Relaxed surfaces of PbBrF (P4/nmm)

Miller indices refer to the conventional cell with roughly a = 4.2 Å, c = 7.6 Å. A slab's termination, or an adsorbate's site, needn't be the most stable one. Unless it was free, the lattice is the bulk crystal's, which may come from another functional.

A (110) slab (10 Br, 10 F and 10 Pb atoms), relaxed in r2SCAN+rVV10:
30
Lattice="5.87 0 0 0 7.5091 0 0 0 29.0951" pbc="T T F"
Br 2.935 2.532 7.12
Pb 0 1.411 7.411
F 1.343 0.058 8.697
F 4.527 0.058 8.697
Br 0 2.768 9.878
Pb 2.935 1.39 10.003
Br 2.935 4.952 10.182
Pb 0 6.095 10.167
F 1.412 0.024 11.585
F 4.458 0.024 11.585
Br 0 4.858 13.043
Pb 2.935 6.018 13.011
Pb 0 1.428 13.122
Br 2.935 2.608 13.077
F 1.401 0 14.548
F 4.469 0 14.548
Br 2.935 4.901 16.018
Pb 0 6.081 15.973
Pb 2.935 1.491 16.084
Br 0 2.651 16.052
F 1.412 7.485 17.51
F 4.458 7.485 17.51
Pb 0 1.414 18.928
Br 2.935 2.557 18.914
Pb 2.935 6.119 19.092
Br 0 4.741 19.217
F 1.343 7.451 20.398
F 4.527 7.451 20.398
Pb 0 6.098 21.684
Br 2.935 4.977 21.975

A (110) slab (10 Br, 10 F and 10 Pb atoms), relaxed in r2SCAN+rVV10:
30
Lattice="5.87 0 0 0 7.5091 0 0 0 29.0951" pbc="T T F"
F 1.468 0 7.4
Br 5.861 2.627 8.608
Br 2.944 4.882 8.608
Pb 2.667 1.495 8.658
Pb 0.268 6.014 8.658
F 1.468 0 10.135
F 4.403 0 10.121
Pb 5.768 1.463 11.571
Br 2.905 2.614 11.569
Br 0.03 4.895 11.569
Pb 3.037 6.046 11.571
F 1.468 0 13.08
F 4.403 0 13.062
Pb 2.871 1.427 14.548
Br 5.856 2.635 14.548
Br 2.949 4.874 14.548
Pb 0.064 6.083 14.548
F 1.468 0 16.015
F 4.403 0 16.033
Pb 5.768 1.463 17.524
Br 2.905 2.614 17.526
Br 0.03 4.895 17.526
Pb 3.037 6.046 17.524
F 1.468 0 18.961
F 4.403 0 18.974
Pb 2.667 1.495 20.437
Pb 0.268 6.014 20.437
Br 5.861 2.627 20.487
Br 2.944 4.882 20.487
F 1.468 0 21.695

A (110) slab (14 Br, 14 F and 14 Pb atoms), relaxed in r2SCAN+rVV10 with the first 16 atoms held:
42
Lattice="5.87 0 0 0 7.5091 0 0 0 34.9651" pbc="T T F"
Pb 2.935 1.464 14.548
Br 0 2.652 14.548
Br 2.935 4.857 14.548
Pb 0 6.045 14.548
F 1.468 0 16.015
F 4.403 0 16.015
Pb 0 1.464 17.483
Br 2.935 2.652 17.483
Br 0 4.857 17.483
Pb 2.935 6.045 17.483
F 1.468 0 18.95
F 4.403 0 18.95
Pb 2.935 1.464 20.418
Br 0 2.652 20.418
Br 2.935 4.857 20.418
Pb 0 6.045 20.418
F 1.468 0 7.414
Br 5.864 2.628 8.612
Br 2.941 4.881 8.612
Pb 2.677 1.498 8.664
Pb 0.258 6.011 8.664
F 1.468 0 10.141
F 4.403 0 10.132
Pb 5.794 1.448 11.581
Br 2.911 2.614 11.568
Br 0.024 4.895 11.568
Pb 3.011 6.061 11.581
F 1.468 0 13.08
F 4.403 0 13.076
F 1.468 0 21.885
F 4.403 0 21.889
Pb 5.794 1.448 23.384
Br 2.911 2.614 23.397
Br 0.024 4.895 23.397
Pb 3.011 6.061 23.384
F 1.468 0 24.824
F 4.403 0 24.833
Pb 2.677 1.498 26.301
Pb 0.258 6.011 26.301
Br 5.864 2.628 26.353
Br 2.941 4.881 26.353
F 1.468 0 27.551
